Relaxed surfaces of La13Nd6O28 (R-3m)

Miller indices refer to the conventional cell with roughly a = 3.9 Å, c = 174.7 Å. A slab's termination, or an adsorbate's site, needn't be the most stable one. Unless it was free, the lattice is the bulk crystal's, which may come from another functional.

A (0001) slab (13 La, 6 Nd and 28 O atoms), relaxed in r2SCAN with the first 40 atoms held:
47
Lattice="3.8937 0 0 -1.9468 3.372 0 0 0 72.0306" pbc="T T F"
La 0 0 12.177
O 1.947 1.124 12.865
O 0 0 14.63
Nd 1.947 1.124 15.261
O 0 2.248 16.745
La 0 0 18.264
O 1.947 1.124 18.943
O 0 0 20.714
Nd 1.947 1.124 21.339
O 0 2.248 22.824
La 0 0 24.342
O 1.947 1.124 25.02
O 0 0 26.791
Nd 1.947 1.124 27.416
O 0 2.248 28.899
La 0 0 30.416
O 1.947 1.124 31.093
O 0 0 32.886
La 1.947 1.124 33.564
O 0 2.248 35.092
La 0 0 36.62
O 1.947 1.124 37.297
O 0 0 39.09
La 1.947 1.124 39.768
O 0 2.248 41.296
La 0 0 42.824
O 1.947 1.124 43.502
O 0 0 45.294
La 1.947 1.124 45.972
O 0 2.248 47.489
Nd 0 0 48.972
O 1.947 1.124 49.597
O 0 0 51.368
La 1.947 1.124 52.046
O 0 2.248 53.563
Nd 0 0 55.049
O 1.947 1.124 55.674
O 0 0 57.445
La 1.947 1.124 58.123
O 0 2.248 59.642
O 0 0 8.488
La 1.947 1.124 9.12
O 0 2.248 10.659
Nd 0 0 61.123
O 1.947 1.124 61.755
O 0 0 63.533
La 1.947 1.124 64.163

A (0 1 -1 17) slab (52 La, 24 Nd and 112 O atoms), relaxed in r2SCAN with the first 94 atoms held:
188
Lattice="3.8937 0 0 1.9468 61.0613 0 0 0 30.7838" pbc="T T F"
O 3.894 12.918 12.337
O 1.947 45.198 12.322
Nd 1.947 2.594 12.486
O 1.947 16.954 12.483
La 3.894 34.929 12.488
O 3.894 49.319 12.496
La 1.947 31.587 12.571
O 1.947 53.356 12.642
La 1.947 60.375 12.588
O 3.894 21.093 12.663
O 1.947 25.634 12.976
Nd 3.894 15.193 13.087
La 1.947 47.525 13.088
La 1.947 11.922 13.192
O 3.894 29.784 13.16
Nd 3.894 44.253 13.194
O 3.894 58.5 13.154
O 1.947 33.933 13.344
O 3.894 1.643 13.356
O 1.947 6.091 13.638
O 3.894 38.371 13.623
La 1.947 27.98 13.749
O 3.894 10.129 13.785
La 3.894 24.639 13.832
O 1.947 42.49 13.796
La 1.947 56.84 13.791
O 3.894 46.528 13.943
O 1.947 14.248 13.959
O 3.894 18.687 14.237
O 1.947 50.976 14.225
Nd 1.947 8.367 14.388
O 1.947 22.836 14.421
La 3.894 40.697 14.389
O 3.894 55.181 14.427
La 3.894 5.095 14.493
Nd 1.947 37.426 14.495
O 3.894 26.985 14.605
O 1.947 31.527 14.918
O 1.947 60.325 14.939
La 3.894 21.033 15.01
La 1.947 53.306 14.993
O 1.947 3.3 15.085
La 1.947 17.691 15.093
O 3.894 35.666 15.098
Nd 3.894 50.026 15.096
O 1.947 39.701 15.244
O 3.894 7.421 15.259
O 1.947 11.863 15.54
O 3.894 44.143 15.524
Nd 3.894 1.539 15.688
O 3.894 15.899 15.686
La 1.947 33.873 15.691
O 1.947 48.264 15.699
La 3.894 30.532 15.773
O 3.894 52.301 15.845
La 3.894 59.32 15.791
O 1.947 20.038 15.866
O 3.894 24.579 16.179
Nd 1.947 14.138 16.289
La 3.894 46.469 16.291
La 3.894 10.867 16.395
O 1.947 28.728 16.363
Nd 1.947 43.198 16.396
O 1.947 57.444 16.356
O 3.894 32.878 16.546
O 1.947 0.588 16.558
O 3.894 5.036 16.841
O 1.947 37.316 16.825
O 1.947 9.074 16.988
La 1.947 23.584 17.034
La 3.894 26.925 16.952
O 3.894 41.435 16.999
La 3.894 55.785 16.993
O 1.947 45.473 17.146
O 3.894 13.193 17.161
O 1.947 17.631 17.44
O 3.894 49.921 17.428
Nd 3.894 7.311 17.59
O 3.894 21.781 17.624
La 1.947 39.642 17.592
O 1.947 54.126 17.63
La 1.947 4.04 17.696
Nd 3.894 36.371 17.697
O 1.947 25.93 17.808
O 3.894 30.472 18.12
O 3.894 59.27 18.141
La 1.947 19.977 18.213
La 3.894 52.251 18.196
O 3.894 2.245 18.288
La 3.894 16.636 18.296
O 1.947 34.61 18.301
Nd 1.947 48.971 18.298
O 3.894 38.646 18.447
O 1.947 6.366 18.462
O 3.894 20.759 7.782
O 1.947 52.787 7.781
La 1.947 54.923 8.179
O 1.947 24.507 8.522
La 1.947 19.823 8.614
La 3.894 23.076 8.559
Nd 3.894 51.888 8.766
O 1.947 14.046 9.184
O 3.894 46.24 9.2
O 3.894 54.286 9.28
O 3.894 17.808 9.488
O 1.947 21.957 9.47
O 1.947 50.231 9.454
La 3.894 48.428 9.882
La 3.894 13.064 9.981
Nd 1.947 16.258 9.988
O 3.894 27.013 10.005
Nd 1.947 45.259 10.057
La 1.947 25.646 10.437
O 3.894 7.248 10.485
La 3.894 29.073 10.525
O 1.947 39.468 10.506
La 3.894 57.926 10.623
O 1.947 58.95 10.597
O 3.894 43.455 10.735
O 1.947 11.047 10.788
O 3.894 15.254 10.825
O 1.947 47.537 10.755
O 1.947 19.711 10.997
O 3.894 52.02 11.008
O 3.894 23.881 11.083
La 1.947 41.701 11.2
La 1.947 6.236 11.282
Nd 3.894 9.439 11.279
Nd 3.894 38.511 11.347
O 1.947 28.64 11.409
O 1.947 56.091 11.558
La 1.947 22.063 11.746
O 3.894 32.572 11.666
O 1.947 0.372 11.821
La 3.894 54.328 11.752
La 3.894 18.761 11.852
Nd 1.947 51.037 11.92
O 3.894 4.286 12.039
O 1.947 36.616 12.038
O 1.947 8.46 12.126
O 3.894 40.757 12.061
O 3.894 10.807 18.722
O 1.947 14.949 18.746
O 1.947 43.105 18.658
O 3.894 47.279 18.744
Nd 1.947 0.527 18.864
La 3.894 32.803 18.931
La 1.947 29.502 19.038
O 1.947 51.193 18.963
La 1.947 58.298 19.032
O 3.894 18.992 19.118
O 3.894 56.535 19.226
Nd 3.894 13.054 19.436
O 1.947 22.924 19.375
Nd 3.894 42.125 19.505
La 1.947 45.329 19.501
La 1.947 9.863 19.584
O 3.894 27.683 19.7
O 1.947 31.853 19.786
O 1.947 60.606 19.776
O 1.947 4.028 20.029
O 3.894 8.109 20.049
O 3.894 36.31 19.959
O 1.947 40.517 19.995
O 3.894 53.675 20.187
La 1.947 54.699 20.161
O 1.947 12.097 20.277
La 3.894 22.491 20.259
La 1.947 25.918 20.346
O 3.894 44.316 20.299
Nd 1.947 6.306 20.726
O 3.894 24.551 20.779
Nd 1.947 35.306 20.795
La 3.894 38.5 20.803
La 3.894 3.136 20.902
O 1.947 1.334 21.33
O 1.947 29.607 21.313
O 3.894 33.757 21.296
O 1.947 58.34 21.504
O 3.894 5.324 21.584
O 1.947 37.518 21.6
Nd 1.947 60.737 22.018
La 3.894 28.489 22.225
La 1.947 31.742 22.17
O 1.947 27.057 22.262
La 3.894 57.703 22.605
O 3.894 30.806 23.001
O 3.894 59.838 23.002

A (0 1 -1 14) slab (52 La, 24 Nd and 112 O atoms), relaxed in r2SCAN with the first 112 atoms held:
188
Lattice="3.8937 0 0 0 60.0915 0 0 0 31.9773" pbc="T T F"
La 1.947 10.79 12.124
La 0 23.523 12.085
La 0 58.259 12.193
O 0 51.253 12.621
O 0 25.907 12.732
O 1.947 38.639 12.693
O 0 43.09 12.736
O 1.947 47.214 12.69
O 0 0.534 12.835
O 0 9.031 12.812
O 1.947 13.154 12.765
O 0 17.601 12.807
O 1.947 21.754 12.77
O 1.947 30.459 12.802
O 0 34.601 12.762
O 1.947 4.991 12.88
O 1.947 56.416 12.858
La 1.947 32.843 13.449
La 0 45.453 13.377
Nd 1.947 7.303 13.507
La 0 19.984 13.454
La 0 54.793 13.582
La 1.947 16.652 13.715
La 0 29.511 13.71
Nd 1.947 42.192 13.657
La 0 4.042 13.787
O 1.947 44.504 14.284
O 0 48.961 14.329
O 1.947 53.17 14.306
O 0 6.406 14.428
O 0 14.894 14.402
O 1.947 19.036 14.362
O 0 23.588 14.432
O 1.947 27.741 14.394
O 0 31.895 14.357
O 1.947 36.341 14.399
O 0 40.464 14.352
O 1.947 2.281 14.474
O 1.947 10.856 14.471
O 0 58.334 14.543
La 1.947 38.705 15.04
La 0 51.328 14.971
Nd 1.947 13.168 15.099
La 0 25.972 15.079
Nd 0 0.554 15.17
Nd 1.947 48.058 15.248
La 1.947 22.64 15.339
Nd 0 35.444 15.32
La 0 9.907 15.378
La 1.947 57.376 15.447
O 0 37.756 15.947
O 0 46.331 15.944
O 1.947 50.37 15.876
O 0 12.271 16.02
O 0 20.871 16.024
O 1.947 25.024 15.986
O 1.947 33.718 16.016
O 1.947 42.207 15.99
O 0 4.108 16.134
O 1.947 8.148 16.066
O 1.947 16.717 16.062
O 0 29.576 16.057
O 0 55.533 16.112
O 1.947 59.743 16.09
La 1.947 44.57 16.631
La 1.947 19.101 16.709
La 0 31.96 16.704
Nd 0 6.42 16.762
La 1.947 53.91 16.836
Nd 0 41.309 16.911
La 1.947 3.159 17.041
La 0 15.769 16.969
La 1.947 28.628 16.964
O 0 43.621 17.538
O 0 18.153 17.616
O 0 26.858 17.649
O 1.947 31.012 17.611
O 1.947 39.581 17.607
O 1.947 48.078 17.583
O 0 52.287 17.561
O 0 1.398 17.728
O 1.947 5.523 17.683
O 0 9.973 17.726
O 1.947 14.011 17.657
O 1.947 22.705 17.686
O 0 35.458 17.653
O 1.947 57.451 17.797
La 1.947 50.445 18.225
La 1.947 25.089 18.333
La 0 37.822 18.294
Nd 0 12.285 18.353
Nd 1.947 59.763 18.424
Nd 0 47.175 18.503
La 1.947 9.024 18.633
La 0 21.757 18.594
Nd 1.947 34.561 18.574
La 0 56.493 18.702
O 0 49.487 19.13
O 0 24.141 19.241
O 1.947 36.873 19.201
O 0 41.324 19.244
O 1.947 45.448 19.199
O 0 7.265 19.32
O 1.947 11.388 19.274
O 0 15.834 19.316
O 1.947 19.988 19.278
O 1.947 28.693 19.311
O 0 32.835 19.27
O 0 58.86 19.344
O 1.947 3.225 19.389
O 1.947 54.65 19.366
La 0 43.687 19.886
O 0 50.428 7.791
O 1.947 12.685 8.096
La 0 52.566 8.075
Nd 1.947 49.565 8.838
La 0 11.701 8.881
Nd 1.947 14.947 8.892
O 1.947 17.284 9.043
O 1.947 52.02 9.215
O 1.947 43.969 9.546
O 0 14.206 9.601
O 0 47.988 9.588
O 0 5.955 9.682
O 1.947 9.838 9.737
O 0 22.251 10.083
La 1.947 46.151 10.108
La 1.947 21.078 10.275
O 0 56.724 10.291
Nd 0 8.163 10.35
La 0 17.457 10.444
La 1.947 55.694 10.371
La 1.947 4.96 10.539
Nd 0 42.999 10.48
O 0 19.67 10.936
O 0 45.345 11.045
O 1.947 49.835 11.063
O 1.947 7.281 11.229
O 0 11.797 11.166
O 0 37.303 11.185
O 1.947 41.319 11.214
O 1.947 15.652 11.282
O 1.947 24.637 11.289
O 0 3.12 11.384
O 0 53.934 11.387
O 1.947 59.261 11.383
La 1.947 52.167 11.687
La 0 39.509 11.785
La 1.947 26.681 11.903
Nd 1.947 1.392 11.972
Nd 0 14.056 11.984
Nd 0 48.882 12.021
Nd 1.947 36.345 12.101
Nd 1.947 5.567 19.982
La 0 18.119 20.01
La 1.947 31.028 20.029
Nd 1.947 40.435 20.129
La 0 52.901 20.105
La 1.947 14.52 20.205
O 1.947 51.873 20.175
La 0 2.4 20.31
La 0 27.707 20.309
O 0 13.42 20.452
O 0 38.817 20.657
O 1.947 42.698 20.74
O 1.947 0.553 20.846
O 1.947 34.626 20.823
O 0 4.58 20.888
O 0 21.331 20.908
O 0 30.146 20.93
O 1.947 26.043 20.959
O 0 56.639 21.09
O 1.947 18.104 21.321
La 1.947 36.837 21.572
Nd 0 59.041 21.591
La 1.947 20.656 21.732
Nd 0 33.641 21.726
La 0 24.058 21.818
La 1.947 55.959 22.081
O 1.947 22.848 22.328
O 1.947 32.161 22.293
O 0 35.902 22.416
O 1.947 58.097 22.547
O 0 27.959 22.557
La 0 30.111 23.323
La 1.947 26.836 23.474
O 0 25.439 23.596
O 1.947 29.234 24.177

A (01-15) slab (52 La, 24 Nd and 112 O atoms), relaxed in r2SCAN with the first 82 atoms held:
188
Lattice="3.8937 0 0 1.9468 58.2662 0 0 0 30.1681" pbc="T T F"
O 3.894 21.144 12.162
Nd 3.894 45.205 12.235
O 1.947 10.704 12.279
O 3.894 0.503 12.42
La 3.894 23.603 12.4
O 3.894 47.589 12.466
La 1.947 14.316 12.629
O 1.947 37.572 12.624
O 3.894 27.319 12.76
Nd 3.894 51.255 12.821
O 1.947 16.753 12.865
O 3.894 6.646 13.015
La 3.894 29.778 12.998
O 3.894 53.639 13.052
La 1.947 20.361 13.215
O 1.947 43.618 13.21
O 3.894 33.494 13.358
La 3.894 57.29 13.406
O 1.947 22.82 13.453
O 3.894 12.697 13.602
La 3.894 35.954 13.597
O 1.947 2.676 13.76
La 1.947 26.537 13.814
O 1.947 49.669 13.797
O 3.894 39.562 13.946
Nd 1.947 5.06 13.991
O 1.947 28.995 14.052
O 3.894 18.743 14.188
La 3.894 41.999 14.183
O 1.947 8.725 14.346
La 1.947 32.712 14.412
O 1.947 55.812 14.392
O 3.894 45.61 14.533
Nd 1.947 11.11 14.577
O 1.947 35.171 14.65
La 3.894 1.883 14.812
O 3.894 24.907 14.785
La 3.894 48.048 14.769
O 1.947 14.774 14.932
O 3.894 4.324 15.049
Nd 1.947 38.831 15.005
O 3.894 51.665 15.119
Nd 1.947 17.158 15.163
O 1.947 41.215 15.236
La 3.894 7.941 15.399
O 3.894 31.082 15.383
La 3.894 54.107 15.356
O 1.947 20.819 15.518
O 3.894 10.379 15.636
Nd 1.947 44.88 15.591
O 1.947 0.178 15.776
La 1.947 23.278 15.756
O 1.947 47.264 15.822
La 3.894 13.99 15.986
O 3.894 37.246 15.981
O 1.947 26.994 16.116
O 3.894 16.428 16.222
Nd 1.947 50.929 16.177
O 1.947 6.321 16.372
La 1.947 29.453 16.355
O 1.947 53.314 16.408
La 3.894 20.036 16.571
O 3.894 43.293 16.567
O 1.947 33.169 16.715
O 3.894 22.495 16.81
La 1.947 56.965 16.762
O 1.947 12.372 16.958
La 1.947 35.628 16.953
O 3.894 2.351 17.116
La 3.894 26.211 17.17
O 3.894 49.343 17.153
Nd 3.894 4.735 17.347
O 1.947 39.236 17.303
O 3.894 28.67 17.408
O 1.947 18.418 17.544
La 1.947 41.674 17.539
O 3.894 8.4 17.702
O 3.894 55.487 17.748
La 3.894 32.387 17.768
Nd 3.894 10.785 17.933
O 1.947 45.285 17.889
O 3.894 34.845 18.006
La 3.894 48.573 7.712
O 3.894 46.451 8.198
La 3.894 54.024 8.174
O 1.947 15.537 8.327
O 3.894 51.849 8.328
O 1.947 20.193 8.502
Nd 1.947 17.85 8.703
O 3.894 25.397 8.734
O 1.947 49.002 8.76
Nd 1.947 45.32 8.974
La 1.947 24.198 9.14
La 3.894 14.645 9.292
O 1.947 53.852 9.414
O 1.947 28.03 9.477
O 3.894 17.314 9.568
Nd 1.947 51.287 9.584
O 1.947 0.405 9.75
La 1.947 30.341 9.66
O 1.947 32.705 9.715
La 3.894 20.606 9.837
O 3.894 37.69 9.93
O 3.894 43.982 9.874
O 3.894 22.884 9.964
La 1.947 57.758 10.129
O 1.947 6.711 10.175
O 3.894 3.171 10.305
La 3.894 27.1 10.28
La 1.947 36.573 10.337
O 1.947 13.127 10.387
O 3.894 29.796 10.595
Nd 3.894 5.54 10.678
O 1.947 40.127 10.666
O 3.894 50.003 10.749
O 3.894 9.286 10.887
La 1.947 42.319 10.854
O 1.947 18.997 11.025
La 3.894 32.997 11.074
O 1.947 46.013 11.056
O 3.894 35.27 11.227
La 1.947 2.472 11.258
Nd 3.894 11.423 11.276
O 1.947 25.107 11.322
O 3.894 15.181 11.533
La 1.947 48.432 11.487
O 3.894 56.108 11.471
Nd 3.894 39.306 11.6
O 1.947 52.041 11.722
O 1.947 4.624 11.838
La 1.947 8.318 11.807
Nd 3.894 17.512 11.913
O 3.894 41.717 11.887
La 1.947 54.375 11.924
O 1.947 31.343 12.213
O 1.947 24.647 17.955
La 1.947 1.615 18.244
O 3.894 14.272 18.281
Nd 3.894 38.478 18.255
O 1.947 51.365 18.33
O 1.947 3.949 18.447
La 1.947 47.672 18.361
Nd 3.894 16.684 18.568
O 3.894 40.808 18.635
La 1.947 7.558 18.681
O 1.947 58.148 18.697
O 1.947 30.882 18.846
O 3.894 20.72 18.941
Nd 3.894 44.567 18.892
La 1.947 53.518 18.91
O 1.947 9.976 19.112
La 3.894 22.993 19.094
O 1.947 36.993 19.143
La 1.947 13.67 19.314
O 3.894 46.704 19.281
O 3.894 5.987 19.419
O 1.947 15.863 19.502
Nd 3.894 50.449 19.49
O 3.894 26.193 19.573
La 1.947 19.416 19.831
O 1.947 42.863 19.781
La 3.894 28.89 19.888
O 3.894 52.819 19.863
O 1.947 49.279 19.993
La 3.894 56.498 20.039
O 3.894 18.3 20.238
O 3.894 33.106 20.205
O 3.894 12.008 20.294
La 3.894 35.384 20.331
O 1.947 55.585 20.418
O 1.947 23.284 20.453
La 1.947 25.649 20.508
Nd 1.947 4.703 20.584
O 3.894 38.676 20.6
O 1.947 27.959 20.691
O 1.947 2.138 20.754
La 3.894 41.345 20.876
La 1.947 31.791 21.028
Nd 1.947 10.67 21.194
O 1.947 6.987 21.408
O 3.894 30.592 21.434
Nd 1.947 38.139 21.465
O 1.947 35.797 21.666
O 3.894 4.14 21.84
O 1.947 40.452 21.841
La 3.894 1.966 21.995
O 3.894 9.539 21.97
La 3.894 7.416 22.456

A (0 1 -1 11) slab (52 La, 24 Nd and 112 O atoms), relaxed in r2SCAN with the first 116 atoms held:
188
Lattice="3.8937 0 0 1.9468 59.2979 0 0 0 32.1266" pbc="T T F"
La 3.894 13.875 12.076
O 3.894 24.857 12.119
La 3.894 35.967 12.189
O 1.947 52.109 12.182
Nd 3.894 4.525 12.381
O 1.947 20.712 12.384
O 3.894 47.656 12.382
O 3.894 16.27 12.586
La 1.947 32.654 12.632
O 1.947 43.626 12.672
La 1.947 54.508 12.694
La 1.947 1.275 12.837
O 1.947 12.156 12.859
La 1.947 23.128 12.899
O 3.894 39.512 12.944
O 3.894 8.126 13.149
O 1.947 35.07 13.147
Nd 3.894 51.258 13.15
O 1.947 3.674 13.349
La 3.894 19.815 13.342
O 3.894 30.925 13.412
La 3.894 41.908 13.455
Nd 3.894 10.469 13.648
O 3.894 53.6 13.649
O 1.947 58.769 13.602
O 1.947 26.78 13.678
O 3.894 22.231 13.857
Nd 1.947 38.667 13.913
O 1.947 49.571 13.94
La 1.947 7.228 14.106
O 1.947 18.097 14.125
La 1.947 29.196 14.193
O 3.894 45.456 14.212
O 3.894 14.07 14.416
O 1.947 41.01 14.413
La 3.894 57.189 14.414
O 1.947 9.623 14.617
La 3.894 25.883 14.636
O 3.894 36.982 14.703
La 3.894 47.851 14.722
O 3.894 5.508 14.889
Nd 3.894 16.412 14.915
O 1.947 32.848 14.971
O 1.947 1.479 15.179
O 3.894 28.299 15.151
Nd 1.947 44.61 15.181
O 1.947 55.608 15.227
La 1.947 13.172 15.374
O 1.947 24.154 15.417
La 1.947 35.264 15.487
O 3.894 51.406 15.48
Nd 1.947 3.821 15.679
O 3.894 20.009 15.682
O 1.947 46.953 15.68
O 1.947 15.567 15.884
La 3.894 31.951 15.929
O 3.894 42.923 15.97
La 3.894 53.805 15.991
La 3.894 0.571 16.135
O 3.894 11.453 16.157
La 3.894 22.425 16.197
O 1.947 38.809 16.242
O 1.947 7.423 16.447
O 3.894 34.367 16.445
Nd 1.947 50.555 16.448
O 3.894 2.97 16.647
La 1.947 19.112 16.64
O 1.947 30.222 16.71
La 1.947 41.204 16.753
Nd 1.947 9.766 16.946
O 1.947 52.897 16.947
O 3.894 58.066 16.9
O 3.894 26.077 16.976
O 1.947 21.528 17.155
Nd 3.894 37.964 17.211
O 3.894 48.868 17.238
La 3.894 6.525 17.404
O 3.894 17.394 17.423
La 3.894 28.493 17.491
O 1.947 44.753 17.509
O 1.947 13.366 17.714
O 3.894 40.307 17.711
La 1.947 56.485 17.712
O 3.894 8.92 17.915
La 1.947 25.18 17.934
O 1.947 36.279 18.001
La 1.947 47.148 18.02
O 1.947 4.805 18.187
Nd 1.947 15.709 18.213
O 3.894 32.145 18.269
O 1.947 27.596 18.449
O 3.894 0.776 18.477
Nd 3.894 43.907 18.478
O 3.894 54.905 18.525
La 3.894 12.469 18.672
O 3.894 23.451 18.714
La 3.894 34.561 18.784
O 1.947 50.703 18.778
Nd 3.894 3.118 18.977
O 1.947 19.306 18.98
O 3.894 46.25 18.978
O 3.894 14.864 19.182
La 1.947 31.248 19.227
O 1.947 42.22 19.268
La 1.947 53.102 19.289
La 3.894 59.166 19.433
O 1.947 10.75 19.454
La 1.947 21.722 19.495
O 3.894 38.106 19.54
O 3.894 6.72 19.745
O 1.947 33.664 19.742
Nd 3.894 49.852 19.746
O 1.947 2.267 19.945
La 3.894 18.409 19.938
O 3.894 29.519 20.008
La 3.894 40.501 20.051
O 3.894 15.561 7.957
Nd 3.894 17.854 8.622
O 3.894 20.199 8.654
La 1.947 14.606 8.788
O 3.894 52.577 8.877
La 3.894 54.728 9.093
O 1.947 17.166 9.375
O 1.947 25.379 9.511
O 3.894 12.818 9.735
La 3.894 24.178 9.801
O 1.947 8.933 9.895
La 1.947 20.481 10.019
Nd 1.947 51.761 9.957
O 1.947 54.204 10.245
Nd 1.947 11.16 10.446
O 1.947 22.737 10.428
O 3.894 27.941 10.526
La 3.894 7.979 10.807
O 3.894 50.226 10.792
O 3.894 18.703 10.986
La 3.894 30.221 10.971
O 1.947 46.216 10.958
O 3.894 58.956 11.015
O 1.947 14.835 11.064
La 1.947 57.932 11.149
La 1.947 26.935 11.221
O 3.894 32.675 11.287
O 3.894 10.338 11.371
La 1.947 48.43 11.425
O 1.947 6.202 11.719
Nd 1.947 17.129 11.751
O 1.947 29.517 11.818
O 1.947 37.204 11.911
Nd 3.894 45.288 11.917
O 3.894 2.267 11.955
O 3.894 56.213 12.256
O 1.947 57.461 19.87
Nd 3.894 9.088 20.209
O 1.947 17.172 20.215
O 3.894 52.11 20.171
O 1.947 24.859 20.308
Nd 1.947 37.247 20.376
O 1.947 48.174 20.408
La 1.947 5.946 20.701
O 3.894 21.701 20.839
O 3.894 44.038 20.756
La 1.947 27.441 20.905
La 3.894 55.742 20.978
O 3.894 35.674 21.141
O 1.947 39.541 21.063
O 1.947 54.718 21.112
O 1.947 8.16 21.169
La 3.894 24.155 21.156
O 3.894 4.151 21.335
La 3.894 46.398 21.32
O 3.894 26.435 21.601
O 1.947 31.639 21.699
Nd 1.947 43.216 21.681
O 1.947 0.172 21.881
La 1.947 33.896 22.107
Nd 1.947 2.615 22.169
O 1.947 45.443 22.231
La 3.894 30.199 22.326
O 3.894 41.558 22.391
O 1.947 28.997 22.616
O 1.947 37.21 22.751
La 1.947 58.946 23.033
O 3.894 1.799 23.25
La 1.947 39.771 23.338
O 3.894 34.177 23.472
Nd 3.894 36.522 23.505
O 3.894 38.815 24.17

A (01-18) slab (52 La, 24 Nd and 112 O atoms), relaxed in r2SCAN with the first 109 atoms held:
188
Lattice="3.8937 0 0 0 58.6875 0 0 0 31.8198" pbc="T T F"
O 1.947 28.335 12.122
O 1.947 42.982 12.118
O 1.947 14.087 12.188
Nd 0 50.628 12.166
O 1.947 58.153 12.196
La 0 7.239 12.263
O 0 52.995 12.533
O 0 9.659 12.639
Nd 1.947 16.454 12.555
O 0 24.212 12.62
O 0 38.89 12.621
La 1.947 32.025 12.694
La 0 41.31 12.996
O 1.947 48.989 13.05
O 1.947 5.565 13.141
O 1.947 20.088 13.118
O 1.947 34.466 13.073
La 0 56.621 13.095
La 0 13.244 13.195
La 1.947 22.529 13.497
O 0 15.664 13.57
O 0 30.342 13.571
Nd 1.947 38.1 13.636
O 0 44.895 13.552
O 0 1.559 13.658
La 0 47.316 13.928
Nd 0 3.926 14.025
O 1.947 40.467 14.003
O 1.947 55.088 13.995
O 1.947 11.572 14.073
La 0 19.246 14.125
O 1.947 26.219 14.069
La 1.947 28.66 14.447
O 0 21.688 14.504
O 0 36.462 14.52
O 0 50.907 14.484
O 0 7.565 14.589
Nd 1.947 44.105 14.567
La 1.947 0.707 14.663
O 1.947 46.473 14.934
La 0 53.331 14.86
O 1.947 3.131 15.039
Nd 0 9.932 14.956
O 1.947 17.575 15.003
O 1.947 32.35 15.019
La 0 25.377 15.076
La 1.947 34.791 15.398
O 0 13.57 15.52
O 0 27.819 15.454
O 0 42.465 15.45
Nd 1.947 50.112 15.499
O 0 57.637 15.528
La 1.947 6.722 15.596
Nd 0 15.937 15.887
O 1.947 52.479 15.866
O 1.947 9.142 15.971
O 1.947 23.695 15.952
La 0 31.508 16.026
O 1.947 38.373 15.953
La 1.947 40.793 16.329
O 0 33.949 16.405
O 0 48.472 16.382
La 1.947 56.104 16.428
O 0 5.049 16.474
La 1.947 12.728 16.527
O 0 19.572 16.45
La 0 22.013 16.829
O 1.947 15.148 16.902
O 1.947 29.826 16.903
O 1.947 44.379 16.885
O 1.947 1.042 16.99
Nd 0 37.584 16.968
O 0 39.951 17.335
La 1.947 46.799 17.26
O 0 54.572 17.327
Nd 1.947 3.409 17.357
O 0 11.056 17.405
O 0 25.702 17.401
La 1.947 18.73 17.457
O 1.947 21.171 17.836
La 0 28.144 17.78
O 1.947 50.39 17.817
O 1.947 7.048 17.921
O 1.947 35.946 17.852
Nd 0 43.589 17.899
La 0 0.19 17.995
La 1.947 52.814 18.192
Nd 1.947 9.416 18.288
O 0 17.059 18.336
O 0 45.956 18.266
O 0 2.614 18.371
La 1.947 24.861 18.408
O 0 31.833 18.352
La 0 34.275 18.73
O 1.947 27.302 18.786
O 1.947 41.949 18.783
Nd 0 49.595 18.831
La 0 6.205 18.928
O 1.947 13.053 18.852
O 1.947 57.12 18.86
Nd 1.947 15.42 19.219
O 0 51.962 19.198
O 0 8.625 19.303
O 0 23.179 19.285
O 0 37.857 19.286
La 1.947 30.992 19.359
O 1.947 33.433 19.737
La 0 40.277 19.661
O 1.947 47.956 19.714
O 0 51.687 7.821
La 0 53.847 7.857
Nd 1.947 50.943 8.932
O 0 14.677 8.963
O 1.947 53.424 9.043
Nd 0 16.966 9.396
O 0 19.341 9.396
O 0 58.248 9.508
La 1.947 13.687 9.883
O 1.947 24.415 9.874
O 0 49.446 9.883
La 1.947 57.335 9.859
O 1.947 2.283 10.223
O 1.947 16.397 10.24
La 0 23.275 10.254
O 1.947 45.472 10.265
O 0 5.825 10.362
La 1.947 47.703 10.616
Nd 1.947 4.663 10.722
O 0 27.006 10.738
O 0 12.174 10.824
La 1.947 19.661 10.759
La 0 1.545 11.138
O 1.947 21.937 11.054
O 1.947 51.447 11.116
O 0 55.519 11.05
La 0 29.219 11.247
O 1.947 8.227 11.338
O 0 31.679 11.313
Nd 0 44.597 11.273
La 1.947 53.845 11.483
La 1.947 26.02 11.6
O 0 46.968 11.631
Nd 1.947 10.363 11.677
O 1.947 36.747 11.652
O 0 17.983 11.814
O 0 3.641 11.861
La 0 35.723 12.063
La 0 12.337 19.835
La 0 55.454 19.779
O 1.947 4.595 19.911
O 1.947 19.265 19.851
O 1.947 54.436 19.97
O 0 14.538 20.146
La 1.947 21.481 20.188
Nd 1.947 37.045 20.178
O 0 43.855 20.157
O 0 0.529 20.346
O 0 29.454 20.329
Nd 0 2.936 20.647
O 1.947 10.522 20.639
La 0 46.232 20.634
O 1.947 39.385 20.719
La 0 17.937 20.758
O 1.947 24.755 20.789
O 0 35.546 21.026
O 1.947 16.857 21.11
Nd 1.947 43.07 21.139
O 0 6.574 21.32
La 1.947 27.319 21.29
La 1.947 58.599 21.377
Nd 0 9.072 21.503
O 1.947 2.096 21.645
O 0 21.674 21.591
O 1.947 45.317 21.588
La 0 24.047 21.656
O 1.947 31.569 21.847
O 0 41.482 21.922
O 0 26.38 22.038
La 1.947 33.799 22.098
La 1.947 6.048 22.333
O 1.947 37.179 22.548
O 1.947 8.197 22.573
La 0 30.162 22.572
O 1.947 28.973 22.916
La 1.947 39.73 22.991
Nd 0 36.505 23.328
O 0 34.184 23.45
O 0 38.847 23.878
